Relaxed structures: Pmn21 Cu3PSe4(010) on R-3m Ca2PI(0001)

2 cells of Cu3PSe4(010) on 6 of Ca2PI(0001), with [100] along [1-100]; the film is strained by +1.2% and −2.7% in the plane and +1.1% along its normal. The learned potential PET-MAD placed the film on the substrate, for up to three pairs of terminations. DFT then relaxed up to 6 Å on each side of the interface, with the rest of the substrate held and the rest of the film rigid, and the same atoms of each slab alone.

The interface (36 Ca, 48 Cu, 18 I, 34 P and 64 Se atoms), relaxed in r2SCAN+rVV10:
200
Lattice="-6.4335 -3.7144 0 6.4335 -11.1432 0 0 0 64" pbc="T T F"
I 4.163 -9.979 7.442
I 2.019 -6.265 7.442
I -0.126 -2.55 7.442
Ca 4.15 -7.512 9.489
Ca 2.006 -3.798 9.489
Ca -0.139 -0.083 9.489
Ca 2.249 -11.088 9.667
Ca 0.105 -7.373 9.667
Ca -2.04 -3.659 9.667
P 0.001 -12.382 10.874
P -2.144 -8.668 10.874
P -4.289 -4.954 10.874
P 2.139 -8.674 11.11
P -0.006 -4.959 11.11
P -2.151 -1.245 11.11
Ca -0.055 -9.94 12.351
Ca 4.337 -9.881 12.431
Ca -2.2 -6.225 12.351
Ca 2.193 -6.166 12.431
Ca -4.344 -2.511 12.351
Ca 0.048 -2.452 12.431
I 2.144 -11.143 14.664
I 0 -7.429 14.664
I 4.289 -7.429 14.664
I -2.145 -3.714 14.664
I 2.144 -3.714 14.664
I 0 0 14.664
Ca 0 -12.381 16.947
Ca -2.144 -8.667 16.947
Ca 2.144 -8.667 16.947
Ca -4.289 -4.952 16.947
Ca 0 -4.952 16.947
Ca -2.145 -1.238 16.947
P 0 -9.905 18.354
P 4.289 -9.905 18.354
P -2.144 -6.191 18.354
P 2.144 -6.191 18.354
P -4.289 -2.476 18.354
P 0 -2.476 18.354
Ca 2.144 -11.143 19.761
Ca 0 -7.429 19.761
Ca 4.289 -7.429 19.761
Ca -2.145 -3.714 19.761
Ca 2.144 -3.714 19.761
Ca 0 0 19.761
I 0 -12.381 22.044
I -2.144 -8.667 22.044
I 2.144 -8.667 22.044
I -4.289 -4.952 22.044
I 0 -4.952 22.044
I -2.145 -1.238 22.044
Ca 0.062 -9.902 24.334
Ca 4.258 -9.944 24.308
Ca 2.129 -6.207 24.252
Ca -2.105 -6.143 24.31
Ca -0.049 -2.473 24.286
Ca 2.17 -13.593 24.378
P -2.12 -11.147 25.598
P -4.276 -7.405 25.557
P -0.001 -14.853 25.668
P 0.008 -7.428 25.748
P -2.162 -3.704 25.816
P 2.145 -11.156 25.855
Ca -2.208 -8.69 26.958
Ca -0.103 -12.429 27.079
Ca -4.374 -5.026 27.051
Ca 0.106 -4.879 27.115
Ca 2.255 -8.594 27.161
Ca -2.022 -1.184 27.268
I 2.247 -6.07 29.022
I 0.18 -2.528 29.239
I 4.361 -9.762 29.32
Se -5.602 -3.374 31.686
Se -2.538 -1.583 31.715
Se -2.371 -8.973 31.786
Se 0.689 -7.215 31.789
Cu -0.401 -12.76 32.513
Cu 2.937 -10.802 32.538
Cu -3.586 -7.181 32.577
Cu -0.242 -5.259 32.578
Se -2.57 -5.079 32.646
Se 0.623 -10.668 32.707
P -3.718 -3.095 32.886
P -0.502 -8.684 32.989
Cu -0.615 -1.014 32.982
Cu 2.616 -6.649 33.056
Se 3.847 -8.792 33.274
Se 0.634 -3.209 33.255
Cu 1.123 -11.488 34.906
Cu -2.104 -5.894 34.868
Se -4.117 -2.42 35.013
Se -0.909 -7.974 35.09
Se 5.468 -11.589 35.287
P 4.323 -9.606 35.313
Se 2.244 -6.006 35.324
P 1.101 -4.02 35.303
Cu -2.018 -9.695 36.282
Cu 1.137 -7.878 36.281
Se -4.064 -6.169 36.347
Cu -5.234 -4.107 36.27
Cu -2.095 -2.296 36.266
Se -0.846 -11.75 36.354
Se 2.335 -9.918 36.358
Se -0.887 -4.338 36.351
Se -2.451 -8.923 38.506
Se 0.692 -7.119 38.506
Se -5.667 -3.351 38.506
Se -2.525 -1.548 38.506
Cu -0.491 -12.484 38.608
Cu 2.804 -10.585 38.616
Cu -3.708 -6.912 38.608
Cu -0.413 -5.014 38.616
Se 0.638 -10.653 39.606
P -0.499 -8.685 39.631
Se -2.579 -5.081 39.606
P -3.715 -3.113 39.631
Cu 2.709 -6.807 39.772
Cu -0.507 -1.235 39.772
Se 3.913 -8.889 39.855
Se 0.696 -3.318 39.855
Se -0.909 -7.958 41.726
Se -4.126 -2.386 41.726
Cu 1.101 -11.447 41.809
Cu -2.116 -5.875 41.809
Se 5.465 -11.581 41.975
P 4.33 -9.611 41.951
Se 2.248 -6.009 41.975
P 1.113 -4.04 41.951
Cu -2.023 -9.653 42.968
Cu 1.121 -7.845 42.97
Cu -5.24 -4.082 42.968
Cu -2.096 -2.273 42.97
Se -0.916 -11.758 43.075
Se 2.378 -9.855 43.077
Se -4.133 -6.187 43.075
Se -0.839 -4.283 43.077
Se -2.451 -8.923 45.217
Se 0.692 -7.119 45.216
Se -5.667 -3.351 45.217
Se -2.525 -1.548 45.216
Cu -0.491 -12.484 45.318
Cu 2.804 -10.585 45.326
Cu -3.708 -6.912 45.318
Cu -0.413 -5.014 45.326
Se 0.638 -10.653 46.316
P -0.499 -8.685 46.342
Se -2.579 -5.081 46.316
P -3.715 -3.113 46.342
Cu 2.709 -6.807 46.482
Cu -0.507 -1.235 46.482
Se 3.913 -8.889 46.566
Se 0.696 -3.318 46.566
Se -0.909 -7.958 48.437
Se -4.126 -2.386 48.437
Cu 1.101 -11.447 48.52
Cu -2.116 -5.875 48.52
Se 5.465 -11.581 48.685
P 4.33 -9.611 48.661
Se 2.248 -6.009 48.685
P 1.113 -4.04 48.661
Cu -2.023 -9.653 49.679
Cu 1.121 -7.845 49.681
Cu -5.24 -4.082 49.679
Cu -2.096 -2.273 49.681
Se -0.916 -11.758 49.786
Se 2.378 -9.855 49.788
Se -4.133 -6.187 49.786
Se -0.839 -4.283 49.788
Se -2.451 -8.923 51.927
Se 0.692 -7.119 51.927
Se -5.667 -3.351 51.927
Se -2.525 -1.548 51.927
Cu -0.524 -12.5 52.023
Cu 2.82 -10.577 52.029
Cu -3.74 -6.928 52.023
Cu -0.397 -5.006 52.029
Se 0.63 -10.641 52.958
P -0.505 -8.672 52.989
Se -2.587 -5.07 52.958
P -3.722 -3.1 52.989
Se 3.92 -8.91 53.307
Se 0.703 -3.338 53.307
Cu 2.712 -6.816 53.392
Cu -0.504 -1.244 53.392
Se 2.245 -13.431 55.019
Se -0.972 -7.859 55.019
Cu 0.959 -11.182 55.24
Cu -2.258 -5.611 55.24
P 4.352 -9.637 55.428
P 1.135 -4.066 55.428
Se 5.483 -11.617 55.649
Cu -1.83 -9.939 55.624
Cu 1.254 -8.171 55.627
Se 2.266 -6.045 55.649
Cu -5.047 -4.367 55.624
Cu -1.963 -2.599 55.627
Se -0.91 -11.823 56.585
Se 2.446 -9.894 56.59
Se -4.127 -6.251 56.585
Se -0.771 -4.323 56.59

The strained slab of Pmn21 Cu3PSe4(010) alone (48 Cu, 16 P and 64 Se atoms), relaxed in r2SCAN+rVV10:
128
Lattice="-6.4335 -3.7144 0 6.4335 -11.1432 0 0 0 38.4" pbc="T T F"
Se -2.419 -8.969 6.795
Se 0.713 -7.163 6.795
Se -5.633 -3.399 6.793
Se -2.503 -1.589 6.796
Cu -0.353 -12.764 7.69
Cu 2.952 -10.849 7.692
Se 0.633 -10.652 7.693
Cu -3.566 -7.187 7.692
Cu -0.259 -5.278 7.692
Se -2.579 -5.078 7.692
P -0.502 -8.674 7.934
P -3.718 -3.101 7.933
Cu 2.622 -6.655 8.121
Cu -0.593 -1.082 8.121
Se 3.855 -8.8 8.328
Se 0.641 -3.227 8.329
Cu 1.114 -11.475 9.91
Cu -2.102 -5.902 9.909
Se -0.904 -7.979 10.06
Se -4.12 -2.408 10.06
Se 5.464 -11.581 10.394
P 4.319 -9.6 10.376
Se 2.247 -6.009 10.394
P 1.103 -4.028 10.377
Cu -1.997 -9.669 11.321
Cu 1.107 -7.881 11.32
Cu -5.214 -4.098 11.321
Cu -2.11 -2.31 11.32
Se -0.843 -11.739 11.403
Se 2.323 -9.915 11.407
Se -4.059 -6.167 11.403
Se -0.894 -4.343 11.407
Se -2.452 -8.922 13.556
Se 0.69 -7.118 13.556
Se -5.669 -3.35 13.556
Se -2.527 -1.547 13.556
Cu -0.493 -12.483 13.658
Cu 2.803 -10.584 13.666
Cu -3.71 -6.911 13.658
Cu -0.414 -5.013 13.666
Se 0.637 -10.652 14.656
P -0.5 -8.684 14.682
Se -2.58 -5.08 14.656
P -3.717 -3.112 14.682
Cu 2.708 -6.806 14.822
Cu -0.509 -1.234 14.822
Se 3.912 -8.889 14.906
Se 0.695 -3.317 14.906
Se -0.91 -7.957 16.777
Se -4.127 -2.385 16.777
Cu 1.099 -11.446 16.86
Cu -2.118 -5.874 16.86
Se 5.463 -11.58 17.025
P 4.328 -9.61 17.001
Se 2.246 -6.008 17.025
P 1.112 -4.039 17.001
Cu -2.024 -9.652 18.018
Cu 1.119 -7.844 18.021
Cu -5.241 -4.081 18.018
Cu -2.097 -2.272 18.021
Se -0.917 -11.757 18.126
Se 2.376 -9.854 18.128
Se -4.134 -6.186 18.126
Se -0.84 -4.282 18.128
Se -2.452 -8.922 20.267
Se 0.69 -7.118 20.267
Se -5.669 -3.35 20.267
Se -2.527 -1.547 20.267
Cu -0.493 -12.483 20.369
Cu 2.803 -10.584 20.377
Cu -3.71 -6.911 20.369
Cu -0.414 -5.013 20.377
Se 0.637 -10.652 21.367
P -0.5 -8.684 21.393
Se -2.58 -5.08 21.367
P -3.717 -3.112 21.393
Cu 2.708 -6.806 21.533
Cu -0.509 -1.234 21.533
Se 3.912 -8.889 21.616
Se 0.695 -3.317 21.616
Se -0.91 -7.957 23.488
Se -4.127 -2.385 23.488
Cu 1.099 -11.446 23.57
Cu -2.118 -5.874 23.57
Se 5.463 -11.58 23.736
P 4.328 -9.61 23.712
Se 2.246 -6.008 23.736
P 1.112 -4.039 23.712
Cu -2.024 -9.652 24.729
Cu 1.119 -7.844 24.731
Cu -5.241 -4.081 24.729
Cu -2.097 -2.272 24.731
Se -0.917 -11.757 24.836
Se 2.376 -9.854 24.838
Se -4.134 -6.186 24.836
Se -0.84 -4.282 24.838
Se -2.452 -8.922 26.978
Se 0.69 -7.118 26.977
Se -5.669 -3.35 26.978
Se -2.527 -1.547 26.977
Cu -0.525 -12.499 27.074
Cu 2.819 -10.577 27.08
Cu -3.742 -6.928 27.074
Cu -0.398 -5.005 27.08
Se 0.628 -10.64 28.008
P -0.507 -8.671 28.04
Se -2.589 -5.069 28.008
P -3.724 -3.099 28.04
Se 3.918 -8.909 28.358
Cu 2.711 -6.815 28.442
Se 0.702 -3.337 28.358
Cu -0.506 -1.243 28.442
Se 2.244 -13.43 30.069
Se -0.973 -7.859 30.069
Cu 0.958 -11.182 30.29
Cu -2.259 -5.61 30.29
P 4.351 -9.637 30.479
P 1.134 -4.065 30.479
Se 5.482 -11.616 30.7
Cu -1.832 -9.938 30.675
Cu 1.252 -8.17 30.677
Se 2.265 -6.044 30.7
Cu -5.049 -4.366 30.675
Cu -1.965 -2.598 30.677
Se -0.911 -11.822 31.635
Se 2.444 -9.893 31.641
Se -4.128 -6.25 31.635
Se -0.773 -4.322 31.641
